Relaxed surfaces of CoRuP2 (Pmn21)

Miller indices refer to the conventional cell with roughly a = 3.2 Å, b = 5.3 Å, c = 5.8 Å. A slab's termination, or an adsorbate's site, needn't be the most stable one. Unless it was free, the lattice is the bulk crystal's, which may come from another functional.

A (101) slab (6 Co, 12 P and 6 Ru atoms), relaxed in RPBE with the first 8 atoms held:
24
Lattice="5.2657 0 0 0 6.7321 0 0 0 22.1873" pbc="T T F"
P 2.293 2.939 10.128
P 2.973 6.305 10.128
Co 1.344 1.017 10.965
Co 3.921 4.383 10.965
Ru 3.966 1.498 11.243
Ru 1.299 4.864 11.243
P 0.308 2.908 12.059
P 4.958 6.274 12.059
P 2.975 1.013 7.355
P 2.29 4.379 7.355
Co 1.292 2.443 8.279
Co 3.973 5.809 8.279
Ru 3.857 3.015 8.451
Ru 1.408 6.381 8.451
P 4.951 1.026 9.041
P 0.315 4.392 9.041
P 2.268 1.422 13.123
P 2.998 4.788 13.123
Co 3.984 2.88 13.755
Co 1.282 6.246 13.755
Ru 3.967 0.067 13.972
Ru 1.299 3.433 13.972
P 0.444 1.369 14.859
P 4.822 4.735 14.859

A (101) slab (6 Co, 12 P and 6 Ru atoms), relaxed in RPBE with the first 14 atoms held:
24
Lattice="5.2657 0 0 0 6.7321 0 0 0 22.1873" pbc="T T F"
P 2.975 1.013 6.105
P 2.29 4.379 6.105
Co 1.292 2.443 7.029
Co 3.973 5.809 7.029
Ru 3.857 3.015 7.201
Ru 1.408 6.381 7.201
P 4.951 1.026 7.791
P 0.315 4.392 7.791
P 2.293 2.939 8.878
P 2.973 6.305 8.878
Co 1.344 1.017 9.715
Co 3.921 4.383 9.715
Ru 3.966 1.498 9.993
Ru 1.299 4.864 9.993
P 0.235 2.957 10.756
P 5.031 6.323 10.756
P 2.259 1.458 11.857
P 3.007 4.824 11.857
Co 3.973 2.912 12.477
Co 1.293 6.278 12.477
Ru 3.978 0.105 12.66
Ru 1.288 3.471 12.66
P 0.434 1.42 13.572
P 4.832 4.786 13.572

A (101) slab (6 Co, 12 P and 6 Ru atoms), relaxed in RPBE with the first 14 atoms held:
24
Lattice="5.2657 0 0 0 6.7321 0 0 0 22.1873" pbc="T T F"
P 0.444 1.369 6.078
P 4.822 4.735 6.078
Ru 3.967 0.067 6.966
Ru 1.299 3.433 6.966
Co 3.984 2.88 7.182
Co 1.282 6.246 7.182
P 2.268 1.422 7.814
P 2.998 4.788 7.814
P 0.308 2.908 8.878
P 4.958 6.274 8.878
Ru 3.966 1.498 9.695
Ru 1.299 4.864 9.695
Co 1.344 1.017 9.973
Co 3.921 4.383 9.973
P 2.291 2.916 10.68
P 2.974 6.282 10.68
P 4.954 0.965 11.869
P 0.312 4.331 11.869
Ru 3.852 2.943 12.395
Ru 1.413 6.309 12.395
Co 1.298 2.392 12.56
Co 3.968 5.758 12.56
P 2.976 0.944 13.505
P 2.289 4.31 13.505

A (101) slab with H added as an adsorbate (6 Co, 1 H, 12 P and 6 Ru atoms), relaxed in RPBE with the first 14 atoms held:
25
Lattice="5.2657 0 0 0 6.7321 0 0 0 22.1873" pbc="T T F"
P 2.975 1.013 6.105
P 2.29 4.379 6.105
Co 1.292 2.443 7.029
Co 3.973 5.809 7.029
Ru 3.857 3.015 7.201
Ru 1.408 6.381 7.201
P 4.951 1.026 7.791
P 0.315 4.392 7.791
P 2.293 2.939 8.878
P 2.973 6.305 8.878
Co 1.344 1.017 9.715
Co 3.921 4.383 9.715
Ru 3.966 1.498 9.993
Ru 1.299 4.864 9.993
P 0.232 2.964 10.776
P 5.028 6.322 10.762
P 3.003 4.773 11.843
P 2.301 1.441 11.861
Co 1.299 6.275 12.449
Co 3.982 2.867 12.554
Ru 3.97 0.034 12.693
Ru 1.289 3.431 12.697
P 0.392 1.385 13.577
P 4.836 4.747 13.57
H 0.613 1.3 14.987

A (101) slab with H added as an adsorbate (6 Co, 1 H, 12 P and 6 Ru atoms), relaxed in RPBE with the first 14 atoms held:
25
Lattice="5.2657 0 0 0 6.7321 0 0 0 22.1873" pbc="T T F"
P 2.975 1.013 6.105
P 2.29 4.379 6.105
Co 1.292 2.443 7.029
Co 3.973 5.809 7.029
Ru 3.857 3.015 7.201
Ru 1.408 6.381 7.201
P 4.951 1.026 7.791
P 0.315 4.392 7.791
P 2.293 2.939 8.878
P 2.973 6.305 8.878
Co 1.344 1.017 9.715
Co 3.921 4.383 9.715
Ru 3.966 1.498 9.993
Ru 1.299 4.864 9.993
P 0.271 2.935 10.761
P 5.027 6.312 10.75
P 2.243 1.427 11.831
P 2.985 4.82 11.822
Co 3.912 2.94 12.54
Co 1.287 6.243 12.489
Ru 3.977 0.087 12.646
Ru 1.277 3.431 12.739
P 0.42 1.357 13.615
P 4.907 4.845 13.595
H 2.87 3.074 13.747

A (101) slab with H added as an adsorbate (6 Co, 1 H, 12 P and 6 Ru atoms), relaxed in RPBE with the first 14 atoms held:
25
Lattice="5.2657 0 0 0 6.7321 0 0 0 22.1873" pbc="T T F"
P 0.444 1.369 6.078
P 4.822 4.735 6.078
Ru 3.967 0.067 6.966
Ru 1.299 3.433 6.966
Co 3.984 2.88 7.182
Co 1.282 6.246 7.182
P 2.268 1.422 7.814
P 2.998 4.788 7.814
P 0.308 2.908 8.878
P 4.958 6.274 8.878
Ru 3.966 1.498 9.695
Ru 1.299 4.864 9.695
Co 1.344 1.017 9.973
Co 3.921 4.383 9.973
P 2.306 2.92 10.69
P 2.977 6.276 10.683
P 5.006 0.997 11.847
P 0.323 4.347 11.859
Ru 3.873 2.96 12.403
Ru 1.419 6.309 12.414
Co 1.322 2.419 12.602
Co 3.978 5.794 12.571
P 2.978 0.978 13.477
P 2.313 4.332 13.536
H 3.173 0.956 14.892
